Relaxed structures: F-43m InSb(110) on Fddd Sc2S3(001)

4 cells of InSb(110) on 3 of Sc2S3(001), with [001] along [110]; the film is strained by −2.0% and −2.6% in the plane and +1.8% along its normal. The learned potential PET-MAD placed the film on the substrate, for up to three pairs of terminations. DFT then relaxed up to 6 Å on each side of the interface, with the rest of the substrate held and the rest of the film rigid, and the same atoms of each slab alone.

The interface (40 In, 72 S, 40 Sb and 48 Sc atoms), relaxed in r2SCAN+rVV10:
200
Lattice="6.3706 0 0 -0.1016 18.0543 0 0 0 57.6" pbc="T T F"
S 2.259 1.589 6.722
S 6.2 4.431 6.718
S 4.348 7.607 6.722
S 1.919 10.449 6.718
S 0.067 13.625 6.722
S 4.008 16.467 6.718
Sc 4.229 3.014 6.983
Sc 6.319 9.032 6.983
Sc 2.038 15.05 6.983
Sc 3.185 0.003 8.494
Sc 1.042 3.011 8.458
Sc 5.274 6.021 8.494
Sc 3.132 9.029 8.458
Sc 0.994 12.039 8.494
Sc 5.221 15.047 8.458
S 5.282 1.504 8.587
S 3.172 4.516 8.588
S 1.001 7.522 8.587
S 5.262 10.534 8.588
S 3.091 13.54 8.587
S 0.981 16.552 8.588
S 2.132 1.573 10.322
S 6.33 4.447 10.323
S 4.221 7.591 10.322
S 2.049 10.466 10.323
S -0.06 13.609 10.322
S 4.138 16.484 10.323
Sc 4.229 3.01 10.438
Sc 6.319 9.028 10.438
Sc 2.038 15.046 10.438
Sc 1.045 3.009 12.2
Sc 3.135 9.027 12.2
Sc 5.224 15.045 12.2
S 5.3 1.571 12.259
S 3.16 4.447 12.259
S 1.019 7.589 12.259
S 5.25 10.465 12.259
S 3.109 13.607 12.259
S 0.969 16.483 12.259
Sc 0 0 13.992
S 2.082 1.552 14.045
S 0.008 4.466 14.045
Sc 2.09 6.018 13.992
S 4.171 7.57 14.045
S 2.098 10.485 14.045
Sc 4.179 12.036 13.992
S 6.261 13.588 14.045
S 4.187 16.503 14.045
Sc 4.23 3.009 14.098
Sc -0.051 9.027 14.098
Sc 2.039 15.045 14.098
S 5.363 1.483 15.832
S 3.097 4.535 15.832
S 1.082 7.501 15.832
S 5.187 10.554 15.832
S 3.172 13.519 15.832
S 0.906 16.572 15.832
Sc 1.045 3.009 15.89
Sc 3.135 9.027 15.89
Sc 5.224 15.045 15.89
Sc 0 0 17.713
Sc 2.09 6.018 17.713
Sc 4.179 12.036 17.713
S 2.052 1.526 17.772
S 0.037 4.492 17.772
S 4.142 7.545 17.772
S 2.127 10.51 17.772
S 6.232 13.563 17.772
S 4.217 16.528 17.772
Sc 3.185 0 19.505
Sc 5.275 6.018 19.505
Sc 0.994 12.036 19.505
S 5.334 1.457 19.558
Sc 1.045 3.009 19.611
S 3.126 4.561 19.558
S 1.053 7.476 19.558
Sc 3.135 9.027 19.611
S 5.216 10.579 19.558
S 3.143 13.494 19.558
Sc 5.224 15.045 19.611
S 0.935 16.597 19.558
S 2.115 1.438 21.345
S -0.025 4.58 21.345
S 4.205 7.456 21.345
S 2.064 10.598 21.345
S -0.076 13.474 21.345
S 4.154 16.616 21.345
Sc 0 0 21.404
Sc 2.09 6.018 21.404
Sc 4.179 12.036 21.404
S 5.304 1.436 23.224
Sc 5.242 6.024 23.194
Sc 1.027 12.044 23.167
S 3.126 13.478 23.25
Sc 3.098 18.043 23.18
S 3.139 4.598 23.255
S 0.969 7.458 23.316
S 5.3 10.572 23.253
S 1.004 16.606 23.271
S 2.176 1.486 25.022
Sc 4.256 2.981 25
S 2.099 10.481 24.983
Sc 0.018 0.012 25.108
S 6.242 4.59 25.115
Sc 2.018 5.98 25.116
S 4.155 7.51 25.089
Sc 6.291 9.053 25.095
Sc 4.268 12.038 25.081
S 0.025 13.497 25.068
Sc 2.068 15.058 25.074
S 4.152 16.587 25.073
Sc 3.257 0.101 26.742
S 3.124 4.438 26.724
Sc 1.153 11.938 26.675
S 3.072 13.482 26.723
S 5.317 1.516 26.754
Sc 5.044 6.015 26.801
S 5.463 10.614 26.848
S 1.099 16.672 26.919
S 0.753 7.443 27.025
Sb 2.933 10.728 29.138
Sb 2.949 1.548 29.378
Sb 3.283 15.203 29.405
Sb 3.414 6.259 29.48
In 1.512 8.334 29.474
In 1.809 4.017 29.882
In 1.45 17.233 29.862
In 1.692 13.045 30.147
In 4.293 10.602 31.709
In 4.427 1.64 31.791
Sb 6.169 8.471 31.779
Sb 6.14 3.9 31.851
In 4.386 15.192 31.938
Sb 5.978 17.444 31.936
In 4.572 6.216 31.996
Sb 5.966 12.89 31.956
Sb 2.941 1.643 34.231
In 1.291 3.891 34.231
Sb 2.915 6.157 34.231
In 1.265 8.405 34.231
Sb 2.89 10.67 34.231
In 1.24 12.919 34.231
Sb 2.865 15.184 34.231
In 1.215 17.432 34.231
In 4.489 1.635 36.582
Sb 6.114 3.9 36.582
In 4.463 6.148 36.582
Sb 6.088 8.414 36.582
In 4.438 10.662 36.582
Sb 6.063 12.927 36.582
In 4.413 15.175 36.582
Sb 6.037 17.441 36.582
Sb 2.941 1.643 38.932
In 1.291 3.891 38.932
Sb 2.915 6.157 38.932
In 1.265 8.405 38.932
Sb 2.89 10.67 38.932
In 1.24 12.919 38.932
Sb 2.865 15.184 38.932
In 1.215 17.432 38.932
In 4.489 1.635 41.283
Sb 6.114 3.9 41.283
In 4.463 6.148 41.283
Sb 6.088 8.414 41.283
In 4.438 10.662 41.283
Sb 6.063 12.927 41.283
In 4.413 15.175 41.283
Sb 6.037 17.441 41.283
Sb 2.941 1.643 43.633
In 1.291 3.891 43.633
Sb 2.915 6.157 43.633
In 1.265 8.405 43.633
Sb 2.89 10.67 43.633
In 1.24 12.919 43.633
Sb 2.865 15.184 43.633
In 1.215 17.432 43.633
In 4.489 1.635 45.984
Sb 6.114 3.9 45.983
In 4.463 6.148 45.984
Sb 6.088 8.414 45.983
In 4.438 10.662 45.984
Sb 6.063 12.927 45.983
In 4.413 15.175 45.984
Sb 6.037 17.441 45.983
Sb 2.893 1.65 48.289
Sb 2.867 6.164 48.289
Sb 2.842 10.677 48.289
Sb 2.817 15.191 48.289
In 1.224 3.9 48.404
In 1.198 8.414 48.404
In 1.173 12.927 48.404
In 1.148 17.441 48.404
In 4.968 1.642 50.136
In 4.942 6.155 50.136
In 4.917 10.669 50.136
In 4.892 15.183 50.136
Sb 6.346 3.906 50.968
Sb 6.321 8.419 50.968
Sb 6.296 12.933 50.968
Sb 6.27 17.446 50.968

The strained slab of F-43m InSb(110) alone (40 In and 40 Sb atoms), relaxed in r2SCAN+rVV10:
80
Lattice="6.3706 0 0 -0.1016 18.0543 0 0 0 35.84" pbc="T T F"
Sb 3.239 1.614 7.042
Sb 3.213 6.129 7.042
Sb 3.189 10.642 7.041
Sb 3.163 15.155 7.041
In 1.826 3.864 7.885
In 1.801 8.379 7.886
In 1.775 12.891 7.885
In 1.75 17.405 7.886
In 4.469 1.606 9.607
In 4.443 6.12 9.607
In 4.418 10.633 9.607
In 4.392 15.147 9.607
Sb 6.121 3.87 9.741
Sb 6.095 8.383 9.741
Sb 6.07 12.897 9.741
Sb 6.044 17.41 9.741
Sb 3.003 1.608 12.043
In 1.353 3.856 12.043
Sb 2.978 6.122 12.043
In 1.328 8.37 12.043
Sb 2.953 10.635 12.043
In 1.302 12.883 12.043
Sb 2.927 15.149 12.043
In 1.277 17.397 12.043
In 4.551 1.599 14.394
Sb 6.176 3.865 14.394
In 4.526 6.113 14.394
Sb 6.151 8.379 14.394
In 4.501 10.627 14.394
Sb 6.125 12.892 14.394
In 4.475 15.14 14.394
Sb 6.1 17.406 14.394
Sb 3.003 1.608 16.744
In 1.353 3.856 16.744
Sb 2.978 6.122 16.744
In 1.328 8.37 16.744
Sb 2.953 10.635 16.744
In 1.302 12.883 16.744
Sb 2.927 15.149 16.744
In 1.277 17.397 16.744
In 4.551 1.599 19.095
Sb 6.176 3.865 19.095
In 4.526 6.113 19.095
Sb 6.151 8.379 19.095
In 4.501 10.627 19.095
Sb 6.125 12.892 19.095
In 4.475 15.14 19.095
Sb 6.1 17.406 19.095
Sb 3.003 1.608 21.445
In 1.353 3.856 21.445
Sb 2.978 6.122 21.445
In 1.328 8.37 21.445
Sb 2.953 10.635 21.445
In 1.302 12.883 21.445
Sb 2.927 15.149 21.445
In 1.277 17.397 21.445
In 4.551 1.599 23.796
Sb 6.176 3.865 23.796
In 4.526 6.113 23.796
Sb 6.151 8.379 23.796
In 4.501 10.627 23.796
Sb 6.125 12.892 23.796
In 4.475 15.14 23.796
Sb 6.1 17.406 23.796
Sb 2.955 1.615 26.101
Sb 2.93 6.129 26.101
Sb 2.905 10.642 26.101
Sb 2.879 15.156 26.101
In 1.286 3.865 26.216
In 1.261 8.379 26.216
In 1.236 12.892 26.216
In 1.21 17.406 26.216
In 5.03 1.607 27.948
In 5.005 6.12 27.948
In 4.979 10.634 27.948
In 4.954 15.148 27.948
Sb 0.038 3.87 28.78
Sb 0.013 8.384 28.78
Sb -0.012 12.898 28.78
Sb -0.038 17.411 28.78
